Relaxed structures: Fm-3m ScSb(100) on Fm-3m MgO(100)

1 cell of ScSb(100) on 2 of MgO(100), with [01-1] along [001]; the film is strained by +0.8% and +0.8% in the plane and −0.1% along its normal. The learned potential PET-MAD placed the film on the substrate, for up to three pairs of terminations. DFT then relaxed up to 6 Å on each side of the interface, with the rest of the substrate held and the rest of the film rigid, and the same atoms of each slab alone.

The interface (18 Mg, 18 O, 4 Sb and 4 Sc atoms), relaxed in r2SCAN+rVV10:
44
Lattice="2.9591 2.9591 0 -2.9591 2.9591 0 0 0 43.2" pbc="T T F"
O 1.477 1.479 7.37
Mg -0.003 2.959 7.386
Mg 2.956 2.959 7.386
O 1.477 4.438 7.37
Mg 1.477 1.479 9.475
O -0.003 2.958 9.493
O 2.956 2.959 9.493
Mg 1.477 4.439 9.475
O 1.478 1.479 11.587
Mg -0.002 2.959 11.569
Mg 2.957 2.959 11.569
O 1.478 4.438 11.587
O 0 0 13.669
Mg -1.48 1.48 13.669
Mg 1.48 1.48 13.669
O 0 2.959 13.669
Mg 0 0 15.762
O -1.48 1.48 15.762
O 1.48 1.48 15.762
Mg 0 2.959 15.762
O 0 0 17.854
Mg -1.48 1.48 17.854
Mg 1.48 1.48 17.854
O 0 2.959 17.854
O -1.48 1.48 19.947
Mg 0 0 19.954
O 1.479 1.479 19.957
Mg 0 2.959 19.955
Mg -1.48 1.48 22.047
Mg 1.479 1.48 22.041
O 0 0 22.064
O 0 2.959 22.064
O -1.479 1.48 24.014
Mg 0 0 24.228
Mg 0 2.959 24.23
O 1.479 1.48 24.49
Sc 1.479 1.479 26.883
Sb 1.479 4.439 26.954
Sb 1.478 1.48 29.871
Sc 1.478 4.439 29.888
Sb 1.477 4.439 32.773
Sc 1.479 1.478 32.86
Sc -1.482 1.484 35.595
Sb 1.479 1.482 35.881

The strained slab of Fm-3m ScSb(100) alone (4 Sb and 4 Sc atoms), relaxed in r2SCAN+rVV10:
8
Lattice="2.9591 2.9591 0 -2.9591 2.9591 0 0 0 22.4" pbc="T T F"
Sb -1.482 1.484 6.684
Sc 1.477 1.484 6.946
Sc 1.476 4.44 9.673
Sb 1.476 1.481 9.79
Sb 1.474 4.435 12.625
Sc -1.483 4.434 12.712
Sc 1.475 4.439 15.447
Sb 1.477 1.478 15.733
